Relaxed surfaces of Nb6C5 (C2/m)

Miller indices refer to the conventional cell with roughly a = 5.4 Å, b = 9.4 Å, c = 5.4 Å, beta = 109.5°. A slab's termination, or an adsorbate's site, needn't be the most stable one. Unless it was free, the lattice is the bulk crystal's, which may come from another functional.

A (131) slab (20 C and 24 Nb atoms), relaxed in RPBE:
44
Lattice="7.1066 0 0 2.8463 8.5575 0 0 0 21.7252" pbc="T T F"
C 7.076 0.033 7.388
C 2.858 1.433 7.402
C 8.49 4.251 7.445
C 4.269 5.675 7.385
C 7.081 7.134 7.446
Nb 4.879 0.572 7.647
Nb 0.827 2.028 7.618
Nb 3.437 3.62 7.595
Nb 6.414 5.15 7.627
Nb 2.19 6.443 7.629
Nb 4.93 7.834 7.585
Nb 7.07 0.026 9.747
C 4.982 0.703 9.738
C 0.718 2.132 9.724
C 3.542 3.575 9.713
Nb 8.486 4.263 9.669
C 6.386 4.997 9.715
C 9.232 6.415 9.73
Nb 2.865 1.511 9.784
Nb 5.711 2.863 9.844
Nb 4.233 5.628 9.776
Nb 7.158 7.092 9.816
Nb 4.947 0.7 11.881
Nb 0.686 2.052 11.941
Nb 6.346 5.029 11.909
Nb 2.165 6.492 11.95
C 2.833 1.43 12.002
C 5.676 2.86 11.987
Nb 3.588 3.537 11.978
C 4.272 5.705 11.995
C 7.117 7.123 12.011
C 2.855 8.545 12.012
Nb 5.018 7.857 12.056
Nb 2.724 1.535 14.107
Nb 5.779 2.991 14.078
Nb 1.467 4.287 14.14
Nb 4.207 5.677 14.096
Nb 7.089 6.97 14.098
Nb 2.96 8.5 14.13
C 7.8 2.13 14.324
C 3.582 3.53 14.337
C 6.423 4.987 14.279
C 9.235 6.446 14.34
C 5.013 7.869 14.28

A (131) slab with N added as an adsorbate (20 C, 1 N and 24 Nb atoms), relaxed in RPBE with the first 22 atoms held:
45
Lattice="7.1066 0 0 2.8463 8.5575 0 0 0 21.7252" pbc="T T F"
C 7.076 0.033 6.138
C 4.269 5.675 6.135
C 2.858 1.433 6.152
C 8.49 4.251 6.195
C 7.081 7.134 6.196
Nb 3.437 3.62 6.345
Nb 4.93 7.834 6.335
Nb 4.879 0.572 6.397
Nb 0.827 2.028 6.368
Nb 6.414 5.15 6.377
Nb 2.19 6.443 6.379
Nb 8.486 4.263 8.419
Nb 7.07 0.026 8.497
C 4.982 0.703 8.488
Nb 2.865 1.511 8.534
C 0.718 2.132 8.474
C 3.542 3.575 8.463
C 6.386 4.997 8.465
Nb 4.233 5.628 8.526
C 9.232 6.415 8.48
Nb 5.711 2.863 8.594
Nb 7.158 7.092 8.566
Nb 4.964 0.709 10.696
Nb 0.719 2.078 10.684
C 5.676 2.865 10.734
Nb 3.566 3.559 10.719
Nb 6.349 5.021 10.676
C 4.273 5.705 10.746
Nb 2.166 6.461 10.693
C 2.841 1.426 10.75
C 7.114 7.124 10.765
Nb 4.994 7.848 10.784
C 2.854 8.552 10.751
Nb 2.838 1.499 12.839
Nb 5.747 2.91 12.821
Nb 1.441 4.279 12.849
Nb 4.223 5.678 12.84
Nb 7.117 7.041 12.839
Nb 2.858 8.552 12.845
N 4.963 0.725 12.978
C 0.723 2.138 13.042
C 6.416 4.994 13.04
C 4.98 7.86 12.984
C 3.56 3.564 13.067
C 2.145 6.424 13.054
